Relaxed point defects in SrK2Ta2O7 (I4/mmm)

Each is one defect in a periodic cell, named by the atoms that it adds and removes. Nearby atoms may have rearranged, and its site needn't be the most stable one. Unless it was free, the lattice is the bulk crystal's, which may come from another functional.

Ta in place of one O atom (K18O62Sr9Ta19, charge +3), loosely relaxed in r2SCAN:
108
Lattice="11.937 0 0 0 11.937 0 5.9685 5.9685 10.8871" pbc="T T T"
Sr 2.039 1.985 0.018
O 4.015 3.993 -0.001
Sr 2.076 6.039 0.015
Sr 5.966 5.985 -0.001
O 0.065 7.95 0.005
O 3.964 7.957 0.014
Sr 2.079 9.873 0.014
Sr 5.969 9.933 0
O 11.694 0.646 0.314
O 11.717 3.277 0.351
Ta 10.707 1.995 1.54
O 6.067 3.83 1.846
O 11.913 5.978 1.773
O 11.906 9.928 1.768
O 6.069 12.084 1.849
O 3.99 1.989 1.881
O 8.522 1.993 1.858
O 2.054 3.969 1.909
O 7.99 5.939 1.869
O 4.08 5.957 1.911
O 6.009 7.966 1.87
O 9.961 7.954 1.864
O 4.074 9.961 1.909
O 8.001 9.982 1.875
O 2.054 11.957 1.893
O 2.031 7.957 1.95
Ta 4.084 3.958 2.094
Ta 8.04 3.983 2.078
O 10.052 4.035 2.11
Ta 4.036 7.958 2.116
Ta 7.995 7.962 2.076
Ta 11.953 7.953 2.078
Ta 8.048 11.941 2.079
O 10.058 11.9 2.135
Ta 4.09 11.956 2.092
Ta 12.129 11.784 2.328
Ta 12.123 4.124 2.352
O 7.93 3.919 3.918
O 4.066 3.974 3.94
O 7.984 7.957 3.928
O 11.926 7.953 3.927
O 4.062 11.939 3.938
O 7.925 12.004 3.919
O 4.073 7.957 3.966
O 12.118 11.846 4.145
O 12.106 4.063 4.165
K 6.03 5.958 4.176
K 14.063 6.034 4.238
K 14.064 9.878 4.239
K 6.033 9.961 4.167
K 9.926 5.991 4.255
K 9.931 9.926 4.25
K 5.985 13.927 4.269
K 14.059 13.921 4.304
K 9.926 13.921 4.464
K 3.969 3.931 6.639
K 3.915 7.955 6.571
K 7.96 7.955 6.608
K 11.845 7.96 6.62
K 3.964 11.988 6.637
K 7.969 12.008 6.649
K 7.964 3.912 6.651
K 11.876 3.949 6.736
K 11.882 11.964 6.724
O 13.878 5.864 6.839
O 13.887 10.05 6.844
O 6.053 10.063 6.846
O 6.055 5.858 6.867
O 13.934 13.926 6.946
O 9.82 5.961 6.956
O 9.819 9.956 6.955
O 5.961 13.926 6.997
O 9.935 13.926 6.96
Ta 5.948 9.959 8.64
Ta 13.811 5.896 8.668
Ta 5.948 5.958 8.662
O 5.864 7.962 8.734
O 13.734 7.957 8.695
Ta 13.811 10.02 8.675
O 15.896 5.906 8.81
Ta 9.876 5.961 8.802
Ta 9.874 9.954 8.801
O 15.903 10.01 8.818
Ta 9.938 13.925 8.807
Ta 13.917 13.927 8.789
O 11.88 5.908 8.93
O 11.88 10.008 8.926
Ta 5.965 13.925 8.85
O 9.93 7.958 8.995
O 9.874 11.935 8.996
O 13.879 11.946 8.995
O 7.944 13.926 8.994
O 11.92 13.923 9.002
O 15.91 13.928 9.026
O 9.876 15.916 8.996
O 13.876 15.906 8.992
O 7.872 6.005 9.133
O 7.868 9.91 9.127
O 5.956 11.884 9.118
O 5.956 15.966 9.124
Sr 15.601 7.955 10.029
O 14.013 6.059 10.811
Sr 11.914 7.959 10.795
O 14.009 9.856 10.807
Sr 15.879 11.941 10.874
O 13.935 13.929 10.884
Sr 15.882 15.922 10.873
O 9.992 17.891 10.886

Ta in place of one O atom (K18O62Sr9Ta19, charge +5), loosely relaxed in r2SCAN:
108
Lattice="11.937 0 0 0 11.937 0 5.9685 5.9685 10.8871" pbc="T T T"
O 11.805 11.881 0.129
O 8.067 11.987 0.128
O 7.895 5.983 1.744
O 11.984 5.955 1.749
O 2.024 3.925 1.843
O 5.945 3.967 1.811
O 9.934 4.055 1.818
O 3.972 5.969 1.771
O 9.946 7.883 1.82
O 1.997 7.972 1.814
O 5.918 8.014 1.839
O 4.039 1.99 1.856
O 3.904 9.948 1.858
O 11.817 1.976 2.004
Ta 11.962 3.96 2.046
Ta 7.924 4.058 2.039
Ta 11.955 7.88 2.045
Ta 7.918 7.977 2.043
O 8.064 9.962 2.009
Ta 11.849 11.891 2
Ta 8.027 11.982 1.993
O 8.043 1.96 2.068
Ta 3.981 3.977 2.118
Ta 3.962 7.958 2.118
O 11.838 9.978 2.072
O 6.038 11.825 2.072
Ta 3.97 11.937 2.124
O 1.905 12.054 2.059
O 3.989 4 3.931
O 7.879 4.098 3.888
O 11.997 4.081 3.892
O 12.001 7.84 3.893
O 3.956 7.935 3.931
O 7.879 7.853 3.889
K 9.929 2.531 3.997
K 9.942 9.405 4.005
O 3.967 11.937 3.958
K 5.946 5.985 4.206
K 9.941 5.97 4.173
K 13.935 5.951 4.202
K 5.959 9.913 4.2
K 13.92 9.902 4.198
K 5.968 13.969 4.198
K 13.924 13.962 4.196
O 8.457 11.941 4.267
O 11.428 11.935 4.254
Ta 9.945 11.938 5.403
K 3.977 4 6.617
K 7.911 3.979 6.624
K 11.959 3.977 6.622
K 3.967 7.935 6.618
K 7.916 7.962 6.624
K 11.966 7.963 6.628
O 9.944 10.453 6.553
O 9.941 13.423 6.553
K 3.971 11.938 6.654
K 7.438 11.927 6.847
K 12.447 11.941 6.84
O 5.976 5.981 6.893
O 9.935 5.968 6.883
O 13.906 5.957 6.886
O 5.856 9.875 6.941
O 14.027 9.89 6.936
O 5.855 13.983 6.935
O 14.022 13.998 6.938
Ta 5.954 5.966 8.702
Ta 9.939 5.969 8.718
Ta 13.924 5.97 8.695
O 9.949 7.998 8.756
Ta 5.93 9.908 8.79
Ta 13.949 9.917 8.784
O 7.973 9.961 8.787
Ta 9.937 9.969 8.845
O 11.911 9.965 8.809
O 7.968 13.911 8.805
Ta 9.941 13.906 8.844
O 11.906 13.911 8.79
Ta 5.929 13.957 8.784
Ta 13.948 13.966 8.787
O 9.934 15.877 8.758
O 7.943 5.971 9.028
O 11.935 5.967 9.018
O 15.906 5.967 8.967
O 5.976 7.921 9.023
O 13.898 7.927 8.974
O 5.934 11.937 9.015
O 9.937 11.937 8.95
O 13.946 11.937 9.014
O 5.979 15.946 8.975
O 13.899 15.953 9.018
O 15.911 9.925 9.07
O 15.905 13.948 9.068
O 9.929 9.894 10.727
O 9.947 13.98 10.726
Sr 11.912 7.969 10.84
Sr 7.963 15.908 10.845
O 9.945 5.969 10.869
Sr 7.964 7.935 10.881
Sr 15.913 8.006 10.865
O 13.832 9.819 10.858
O 6.083 9.861 10.855
Sr 7.91 11.919 10.857
Sr 15.908 11.937 10.86
Sr 11.968 11.957 10.854
O 13.798 14.017 10.854
O 6.049 14.054 10.86
Sr 11.907 15.937 10.874
Sr 15.903 15.866 10.863

Ta in place of one O atom (K18O62Sr9Ta19, charge +7), loosely relaxed in r2SCAN:
108
Lattice="11.937 0 0 0 11.937 0 5.9685 5.9685 10.8871" pbc="T T T"
O 7.997 11.937 0.177
O 11.348 11.937 0.379
O 11.995 5.969 1.732
O 3.963 1.977 1.83
O 5.965 3.853 1.824
O 2.034 3.951 1.834
O 9.961 4.052 1.839
O 4.048 5.969 1.763
O 7.906 5.969 1.784
O 9.961 7.885 1.839
O 2.035 7.988 1.834
O 5.964 8.085 1.824
O 3.965 9.961 1.831
O 1.918 11.937 1.784
Ta 7.946 4.006 2.037
Ta 7.945 7.934 2.036
Ta 7.823 11.937 2.041
O 8.241 1.893 2.084
Ta 4.003 3.986 2.1
Ta 11.982 4.023 2.055
Ta 11.983 7.915 2.055
Ta 4.003 7.952 2.098
O 8.24 10.042 2.085
Ta 3.941 11.938 2.063
Ta 12.021 11.937 2.094
O 11.857 1.946 2.152
O 11.856 9.991 2.153
O 5.994 11.939 2.158
O 4.006 4.008 3.911
O 7.864 4.06 3.88
O 12.029 4.14 3.897
O 12.03 7.797 3.897
O 4.007 7.93 3.91
O 7.865 7.877 3.88
O 3.815 11.938 3.893
K 9.978 2.636 4.102
K 9.979 9.302 4.104
O 11.336 11.938 4.12
K 5.968 5.968 4.213
K 9.931 5.969 4.184
K 13.982 5.969 4.21
K 13.975 9.799 4.236
K 5.922 9.864 4.241
O 8.424 11.937 4.177
K 5.922 14.012 4.24
K 13.974 14.076 4.238
Ta 9.892 11.936 5.353
O 9.915 10.481 6.518
O 9.914 13.391 6.517
K 3.973 4.012 6.613
K 7.892 3.97 6.62
K 11.976 4.019 6.632
K 3.973 7.924 6.612
K 11.976 7.915 6.635
K 7.893 7.968 6.621
K 3.968 11.938 6.625
K 7.423 11.937 6.848
K 12.434 11.936 6.794
O 5.995 5.97 6.905
O 9.853 5.968 6.886
O 13.924 5.967 6.883
O 14.031 9.887 6.929
O 14.03 13.986 6.929
O 5.851 9.873 6.955
O 5.851 14.001 6.955
Ta 5.93 5.969 8.697
Ta 9.914 5.969 8.716
Ta 13.921 5.968 8.688
O 9.919 8.001 8.758
Ta 5.926 9.914 8.799
Ta 13.95 9.917 8.77
O 7.971 9.964 8.795
Ta 9.939 9.979 8.832
O 11.905 9.951 8.773
O 7.971 13.909 8.794
Ta 9.939 13.895 8.831
O 11.905 13.921 8.773
Ta 5.926 13.961 8.799
Ta 13.95 13.957 8.77
O 9.92 15.872 8.757
O 11.921 5.968 8.944
O 9.945 11.936 8.901
O 15.897 5.967 8.955
O 5.966 7.913 9.043
O 13.901 7.928 8.995
O 5.944 11.937 9.031
O 13.921 11.937 9.004
O 13.899 15.945 8.995
O 5.967 15.961 9.041
O 7.912 5.968 9.139
O 15.907 9.937 9.073
O 15.906 13.936 9.074
O 9.95 9.918 10.714
O 9.95 13.957 10.712
Sr 7.996 8.031 10.809
Sr 11.889 7.988 10.759
Sr 15.888 8.042 10.839
Sr 11.993 11.938 10.839
Sr 7.996 15.843 10.81
Sr 15.888 15.832 10.837
Sr 11.889 15.887 10.759
O 10.047 5.967 10.857
O 6.073 9.818 10.874
O 13.823 9.831 10.865
Sr 7.923 11.938 10.853
Sr 15.915 11.936 10.858
O 13.824 14.042 10.865
O 6.073 14.056 10.874

Ta in place of one O atom (K18O62Sr9Ta19, charge +4, atomic moments summing to 0.8 μB), loosely relaxed in r2SCAN:
108
Lattice="11.937 0 0 0 11.937 0 5.9685 5.9685 10.8871" pbc="T T T"
Sr 2.028 1.987 0.008
O 4.005 3.995 -0.001
O 0.061 7.953 0.011
O 3.966 7.958 0.014
O 7.977 7.959 -0.001
O 4.01 11.921 0
O 11.677 0.677 0.396
O 11.701 3.267 0.419
Ta 10.66 1.981 1.551
O 6.061 3.823 1.834
O 11.918 5.972 1.788
O 11.913 9.937 1.786
O 6.061 12.088 1.838
O 3.975 1.989 1.877
O 8.522 1.988 1.87
O 2.037 3.961 1.906
O 8.03 5.929 1.871
O 4.075 5.957 1.905
O 2.03 7.957 1.946
O 6.018 7.962 1.869
O 9.973 7.955 1.868
O 4.071 9.959 1.906
O 8.034 9.986 1.876
O 2.035 11.961 1.896
Ta 4.079 3.961 2.084
Ta 8.009 3.985 2.08
Ta 4.04 7.957 2.115
Ta 8 7.959 2.073
Ta 11.958 7.956 2.081
Ta 8.01 11.931 2.084
Ta 4.08 11.954 2.084
O 10.06 3.947 2.169
O 10.06 11.966 2.19
Ta 12.121 4.153 2.343
Ta 12.126 11.756 2.344
O 7.904 3.916 3.915
O 4.059 3.977 3.928
O 7.987 7.955 3.92
O 11.932 7.953 3.925
O 4.054 11.937 3.927
O 7.9 12.003 3.919
O 4.078 7.956 3.96
O 12.129 4.092 4.154
K 6.025 5.962 4.168
K 6.026 9.954 4.163
O 12.141 11.812 4.155
K 9.914 5.987 4.266
K 14.085 6.045 4.257
K 9.916 9.924 4.265
K 14.087 9.861 4.26
K 5.964 13.926 4.277
K 14.059 13.924 4.303
K 9.878 13.928 4.48
K 3.964 3.927 6.628
K 7.969 3.908 6.643
K 3.913 7.957 6.561
K 7.97 7.956 6.595
K 11.854 7.96 6.626
K 3.962 11.992 6.627
K 7.972 12.013 6.642
K 11.881 3.953 6.726
K 11.883 11.964 6.725
O 6.063 5.855 6.83
O 6.063 10.065 6.816
O 13.89 5.862 6.852
O 13.894 10.053 6.854
O 13.932 13.927 6.942
O 9.818 5.962 6.958
O 9.817 9.956 6.956
O 5.964 13.928 6.996
O 9.941 13.928 6.96
Ta 5.959 5.951 8.617
Ta 5.959 9.968 8.602
Ta 13.81 5.895 8.677
O 5.878 7.962 8.741
O 13.74 7.958 8.71
Ta 13.808 10.024 8.679
O 15.913 5.904 8.809
Ta 9.875 5.962 8.801
Ta 9.873 9.955 8.799
O 15.917 10.014 8.812
Ta 5.968 13.927 8.843
Ta 9.939 13.927 8.8
Ta 13.914 13.928 8.78
O 11.883 5.908 8.941
O 11.882 10.009 8.939
O 9.927 7.959 8.994
O 9.876 11.938 8.996
O 13.878 11.949 9.001
O 7.946 13.928 8.997
O 11.92 13.925 9.004
O 15.909 13.928 9.021
O 9.878 15.915 8.997
O 13.876 15.906 9.001
O 7.868 6.003 9.132
O 7.866 9.914 9.126
O 5.96 11.886 9.107
O 5.96 15.968 9.114
Sr 15.649 7.959 10.015
O 14.041 6.062 10.822
Sr 11.906 7.958 10.778
O 14.04 9.852 10.817
Sr 15.866 11.963 10.842
Sr 15.869 15.9 10.843
Sr 8.056 12.015 10.884
Sr 11.921 11.966 10.87
Sr 8.057 15.837 10.885
Sr 11.923 15.889 10.871

Ta in place of one O atom (K18O62Sr9Ta19, charge +6, atomic moments summing to 0.4 μB), loosely relaxed in r2SCAN:
108
Lattice="11.937 0 0 0 11.937 0 5.9685 5.9685 10.8871" pbc="T T T"
O 8.118 11.947 0.16
O 11.758 11.926 0.158
O 3.991 1.98 1.849
O 2.01 3.91 1.84
O 5.936 3.927 1.822
O 9.937 4.055 1.826
O 3.972 5.969 1.769
O 7.898 5.971 1.755
O 11.982 5.966 1.755
O 9.942 7.883 1.826
O 2.006 8.013 1.822
O 5.932 8.029 1.84
O 3.952 9.958 1.849
Ta 7.92 4.025 2.04
Ta 11.956 3.998 2.042
Ta 7.922 7.939 2.041
Ta 11.959 7.911 2.039
Ta 7.957 11.944 2.025
Ta 11.922 11.929 2.019
O 8.09 1.945 2.071
O 11.776 1.955 2.051
Ta 3.973 3.983 2.107
Ta 3.969 7.954 2.108
O 8.104 9.981 2.051
O 11.792 9.992 2.071
Ta 3.971 11.937 2.102
O 6.042 11.909 2.061
O 1.901 11.967 2.055
O 3.978 4.004 3.92
O 7.867 4.092 3.887
O 12.006 4.09 3.887
O 7.873 7.847 3.887
O 12.014 7.845 3.887
O 3.964 7.933 3.92
O 3.969 11.936 3.936
K 9.934 2.572 4.044
K 9.947 9.365 4.044
K 5.938 5.975 4.215
K 9.94 5.969 4.181
K 13.94 5.96 4.214
K 5.936 9.878 4.218
K 13.943 9.876 4.217
O 8.467 11.933 4.197
O 11.415 11.941 4.201
K 5.937 14 4.217
K 13.943 13.994 4.216
Ta 9.94 11.936 5.372
O 9.943 10.469 6.538
O 9.936 13.403 6.537
K 3.974 4.01 6.616
K 7.901 3.99 6.628
K 11.976 3.989 6.627
K 3.969 7.927 6.617
K 7.903 7.951 6.627
K 11.979 7.95 6.63
K 3.97 11.938 6.645
K 7.44 11.933 6.833
K 12.441 11.939 6.831
O 5.979 5.976 6.902
O 9.939 5.969 6.886
O 13.9 5.962 6.902
O 5.851 9.883 6.94
O 14.026 9.886 6.94
O 5.855 13.987 6.939
O 14.027 13.992 6.939
Ta 5.948 5.969 8.71
Ta 9.939 5.969 8.718
Ta 13.93 5.969 8.71
O 9.942 8 8.76
Ta 5.928 9.911 8.786
Ta 13.95 9.915 8.785
O 7.973 9.963 8.781
Ta 9.938 9.973 8.843
O 11.907 9.964 8.797
O 7.972 13.909 8.795
Ta 9.941 13.902 8.842
O 11.907 13.91 8.781
Ta 5.93 13.96 8.785
Ta 13.951 13.964 8.785
O 9.937 15.874 8.76
O 9.94 11.937 8.93
O 7.942 5.97 9.042
O 11.936 5.966 9.039
O 15.908 5.966 8.968
O 5.976 7.927 9.015
O 13.899 7.926 8.997
O 5.942 11.938 9.013
O 13.937 11.936 9.014
O 5.979 15.948 8.995
O 13.901 15.947 9.014
O 15.909 9.925 9.077
O 15.908 13.947 9.076
O 9.929 9.905 10.725
O 9.949 13.97 10.724
Sr 7.975 7.974 10.826
Sr 11.906 7.983 10.818
Sr 7.905 11.929 10.85
Sr 11.974 11.946 10.849
Sr 7.974 15.889 10.818
Sr 11.904 15.901 10.827
O 9.941 5.969 10.874
Sr 15.903 8.012 10.852
O 6.078 9.848 10.861
O 13.817 9.828 10.863
Sr 15.907 11.937 10.855
O 6.062 14.046 10.862
O 13.801 14.027 10.861
Sr 15.91 15.861 10.852

Ta in place of one K atom (K17O63Sr9Ta19, charge +4), loosely relaxed in r2SCAN:
108
Lattice="11.937 0 0 0 11.937 0 5.9685 5.9685 10.8871" pbc="T T T"
Sr 1.933 1.951 0.004
Sr 10.01 1.951 0.005
Sr 1.933 9.982 0.006
Sr 10.011 9.981 0.006
Sr 5.97 1.867 0.069
Sr 1.904 5.964 0.054
Sr 10.04 5.964 0.053
Sr 5.972 10.065 0.068
Sr 5.971 5.963 0.269
O 3.975 1.99 1.829
O 7.968 1.99 1.828
O 3.977 9.943 1.824
O 7.968 9.943 1.827
O 1.989 11.936 1.844
O 9.954 11.935 1.843
O 11.941 1.987 1.872
O 1.99 3.979 1.896
O 5.971 3.95 1.856
O 9.952 3.978 1.898
O 11.941 5.966 1.881
O 1.991 7.956 1.897
O 5.972 7.981 1.853
O 9.952 7.956 1.898
O 11.94 9.945 1.873
O 5.972 11.936 1.929
O 3.99 5.967 1.961
O 7.953 5.966 1.961
Ta 3.96 3.957 2.15
Ta 7.982 3.957 2.148
Ta 11.94 3.963 2.112
Ta 3.962 7.976 2.149
Ta 11.94 7.968 2.114
Ta 3.961 11.934 2.09
Ta 7.982 11.934 2.09
Ta 11.94 11.934 2.099
Ta 7.981 7.975 2.15
O 11.94 3.956 3.95
O 3.926 11.933 3.927
O 8.019 11.933 3.926
O 11.937 11.934 3.938
O 3.969 3.914 3.973
O 7.972 3.914 3.972
O 3.973 8.02 3.972
O 7.969 8.018 3.973
O 11.941 7.976 3.951
K 5.969 5.963 4.216
K 9.973 5.965 4.201
K 13.907 5.965 4.201
K 5.971 9.998 4.191
K 5.971 13.873 4.19
K 10.03 10.008 4.312
K 13.847 10.012 4.311
K 10.031 13.859 4.312
K 13.846 13.857 4.31
K 7.907 4.008 6.649
K 4.039 7.92 6.648
K 3.942 11.937 6.614
K 7.998 11.935 6.613
K 4.039 4.009 6.65
K 11.941 3.962 6.658
K 7.904 7.922 6.651
K 11.939 7.968 6.659
O 5.971 5.965 6.905
O 9.931 5.964 6.874
O 13.948 5.966 6.875
O 5.968 9.951 6.866
O 5.971 13.916 6.866
O 10.564 10.51 7.061
O 13.308 10.512 7.056
O 10.566 13.356 7.055
O 13.313 13.358 7.058
Ta 11.941 11.938 7.529
Ta 9.937 5.966 8.72
Ta 13.943 5.966 8.72
Ta 5.969 9.974 8.71
Ta 5.973 13.893 8.71
Ta 5.972 5.966 8.762
O 9.852 7.99 8.798
O 14.028 7.991 8.8
O 8.036 10.11 8.757
O 15.84 10.109 8.755
O 8.038 13.759 8.756
O 15.843 13.759 8.757
O 9.85 15.88 8.806
O 14.028 15.88 8.803
O 11.94 5.964 8.887
O 5.97 7.988 8.924
Ta 9.982 9.904 8.915
Ta 13.892 9.905 8.918
Ta 9.984 13.964 8.918
Ta 13.899 13.966 8.921
O 5.971 15.88 8.924
O 7.954 5.966 8.96
O 15.925 5.966 8.96
O 5.97 11.934 8.95
O 10.583 11.937 9.091
O 13.298 11.937 9.09
O 11.94 9.633 9.189
O 11.94 14.237 9.181
O 9.999 5.97 10.807
O 13.881 5.968 10.808
O 5.968 9.945 10.812
O 9.828 10.016 10.828
O 14.052 10.016 10.826
O 5.971 13.924 10.812
O 9.828 13.854 10.827
O 14.053 13.855 10.828
O 5.971 5.965 10.85

Ta in place of one Sr atom (K18O63Sr8Ta19, charge +3), loosely relaxed in r2SCAN:
108
Lattice="11.937 0 0 0 11.937 0 5.9685 5.9685 10.8871" pbc="T T T"
O 5.902 7.716 1.403
O 3.936 2.035 1.723
O 2.067 4.054 1.757
O 8.045 1.958 1.926
O 11.995 1.974 1.924
O 9.992 3.969 1.93
O 8.001 5.938 1.855
O 4.195 6.021 1.897
O 11.947 5.978 1.914
O 4.127 9.907 1.904
O 7.809 9.916 1.906
O 11.982 9.923 1.885
O 9.96 11.845 1.901
O 2.01 11.873 1.902
O 5.971 12.027 1.883
O 5.986 3.841 1.996
O 2.043 7.948 2.041
Ta 7.936 7.915 2.013
O 9.928 7.976 2.032
Ta 3.998 3.957 2.131
Ta 7.951 3.973 2.089
Ta 11.931 3.969 2.096
Ta 11.881 7.96 2.138
Ta 7.968 11.929 2.112
Ta 11.932 11.918 2.114
Ta 3.989 11.986 2.059
Ta 3.925 8.039 2.258
O 3.928 3.99 3.944
O 8.011 3.986 3.944
O 12.037 3.984 3.939
O 7.733 7.926 3.855
O 3.981 11.998 3.907
O 4.115 7.971 4.048
O 11.953 7.969 3.979
O 7.977 11.914 3.961
O 11.932 11.904 3.959
K 5.992 5.894 4.24
K 9.924 5.962 4.216
K 13.886 5.973 4.242
K 9.893 9.917 4.212
K 6.026 13.921 4.217
K 9.961 13.932 4.159
K 6.001 10.039 4.262
K 13.896 10.004 4.255
K 13.874 13.895 4.277
K 7.93 4.036 6.624
K 11.971 4.073 6.616
K 7.904 7.928 6.6
K 7.917 11.944 6.635
K 11.961 11.863 6.64
K 3.927 3.951 6.668
K 3.993 7.964 6.72
K 11.995 7.956 6.662
K 3.955 11.936 6.663
O 10.084 13.941 6.832
O 5.965 5.936 6.92
O 13.945 5.946 6.917
O 6.068 9.955 6.94
O 9.893 9.957 6.932
O 13.981 9.957 6.934
O 5.983 13.938 6.9
O 9.95 6.033 6.972
O 13.705 13.894 7.024
Ta 9.893 14.008 8.622
Ta 9.966 9.927 8.744
Ta 5.913 13.929 8.741
Ta 5.964 5.95 8.765
Ta 9.957 6.018 8.82
Ta 13.936 5.962 8.766
Ta 5.961 9.938 8.782
Ta 13.918 9.944 8.789
O 8.011 13.916 8.838
O 15.896 13.942 8.85
O 11.953 9.815 8.879
Ta 13.905 13.884 8.866
O 7.978 5.906 8.978
O 15.927 5.878 8.977
O 11.939 6.054 8.995
O 6.025 7.942 8.955
O 14.008 7.928 8.952
O 15.959 9.937 8.95
O 5.977 11.946 8.966
O 13.967 11.908 9.028
O 10.159 11.99 8.979
O 6.012 15.892 8.995
O 10.092 15.877 8.975
O 13.776 15.884 8.971
O 8.035 10.023 9.12
O 9.906 8.006 9.157
O 11.869 13.686 9.472
O 5.998 5.972 10.883
Sr 7.833 7.899 10.883
Sr 12.08 7.976 10.882
Sr 15.9 7.951 10.884
O 13.995 9.827 10.883
O 17.899 9.937 10.883
O 10.336 10.511 10.882
Sr 7.689 11.925 10.883
Sr 15.858 11.873 10.883
Ta 11.06 12.339 10.881
O 9.688 13.599 10.883
O 6.016 13.91 10.883
O 14.2 13.995 10.883
Sr 15.913 15.935 10.883
Sr 7.862 15.972 10.883
Sr 12.003 16.057 10.883
O 9.934 17.785 10.883
O 13.94 17.882 10.882
